Relaxed structures from a DFT study of SiH2(NHtBu)2 adsorbed on a free monolayer of MoS2

They can include metastable forms and reference structures, such as a clean host or a free molecule. Learned potentials proposed many of the starting structures, and made any amorphous part.

A slab (C8H22Mo16N2S32Si), relaxed in r2SCAN+rVV10 with the first atom held:
81
Lattice="12.6927 0 0 -6.3464 10.9922 0 0 0 27" pbc="T T F"
S 1.587 0.916 5
S 4.763 0.912 5.007
S 7.935 0.914 5.012
S 11.105 0.915 5.01
S 0 3.663 5.012
S 3.174 3.665 5.011
S 6.348 3.663 5.013
S 9.52 3.662 5.015
S -1.585 6.408 5.014
S 1.586 6.409 5.014
S 4.759 6.408 5.012
S 7.934 6.408 5.012
S -3.168 9.154 5.006
S 0.001 9.156 5.013
S 3.171 9.157 5.011
S 6.343 9.156 5.004
Mo 0.001 1.829 6.563
Mo 3.173 1.829 6.558
Mo 6.348 1.831 6.565
Mo 9.521 1.829 6.569
Mo -1.586 4.577 6.57
Mo 1.586 4.577 6.569
Mo 4.761 4.577 6.569
Mo 7.934 4.578 6.57
Mo -3.173 7.325 6.566
Mo 0 7.325 6.569
Mo 3.173 7.325 6.568
Mo 6.347 7.325 6.565
Mo -4.758 10.074 6.553
Mo -1.587 10.073 6.566
Mo 1.586 10.074 6.567
Mo 4.759 10.075 6.564
S 1.59 0.907 8.108
S 4.758 0.917 8.112
S 7.933 0.914 8.125
S 11.11 0.914 8.124
S 0.001 3.657 8.124
S 3.173 3.657 8.123
S 6.347 3.661 8.125
S 9.521 3.661 8.126
S -1.587 6.41 8.125
S 1.587 6.409 8.125
S 4.761 6.41 8.124
S 7.933 6.412 8.124
S -3.178 9.159 8.119
S 0 9.158 8.124
S 3.173 9.158 8.121
S 6.351 9.163 8.109
H -1.571 10.398 10.49
H 3.132 1.728 10.646
H 6.281 7.839 10.62
H 4.793 9.899 10.558
H 0.546 1.71 10.773
H -5.012 9.697 10.79
H 5.459 1.817 10.933
N 2.91 1.154 11.446
C 4.821 9.925 11.65
N -5.4 10.132 11.618
C -1.804 10.287 11.55
Si 1.258 0.829 11.748
C 6.31 7.913 11.71
H -2.603 9.549 11.65
C 5.223 1.663 11.99
H 3.974 9.348 12.03
H 4.693 10.964 11.965
C 4.099 0.638 12.143
H 5.502 7.297 12.109
H 7.262 7.505 12.058
H -0.913 9.907 12.057
C 6.155 9.365 12.16
H 4.928 2.622 12.421
H 6.131 1.319 12.488
H 0.794 1.221 13.103
C 3.769 0.45 13.623
C 6.185 9.416 13.689
H -3.386 10.719 13.751
H 3.464 1.395 14.075
H 5.364 8.827 14.103
H 7.127 9.01 14.062
H 6.084 10.438 14.054
H 4.642 0.072 14.159

The free adsorbate (C8H22N2Si), relaxed in r2SCAN+rVV10:
33
C8H22N2Si
Si 1.536 0.344 -0.592
H 2.804 0.282 0.176
H 1.78 0.857 -1.968
C 0.716 -3.624 -0.61
C 0.485 -2.262 0.045
C 1.325 -2.159 1.316
C -0.998 -2.107 0.402
N 0.906 -1.218 -0.898
H 0.406 -4.434 0.054
H 0.136 -3.708 -1.533
H 1.77 -3.754 -0.856
H 1.171 -1.197 1.811
H 1.038 -2.944 2.018
H 2.387 -2.265 1.09
H -1.327 -2.899 1.08
H -1.615 -2.153 -0.499
H -1.167 -1.143 0.885
H 0.559 -1.384 -1.832
C -0.164 3.603 -0.446
C -0.594 2.203 0.008
C -1.346 1.511 -1.127
C -1.505 2.316 1.231
N 0.587 1.407 0.371
H 0.383 4.111 0.352
H 0.491 3.535 -1.316
H -1.029 4.218 -0.708
H -0.722 1.428 -2.02
H -1.662 0.51 -0.832
H -2.231 2.091 -1.393
H -0.973 2.787 2.062
H -1.832 1.327 1.554
H -2.386 2.921 1.009
H 1.07 1.802 1.167
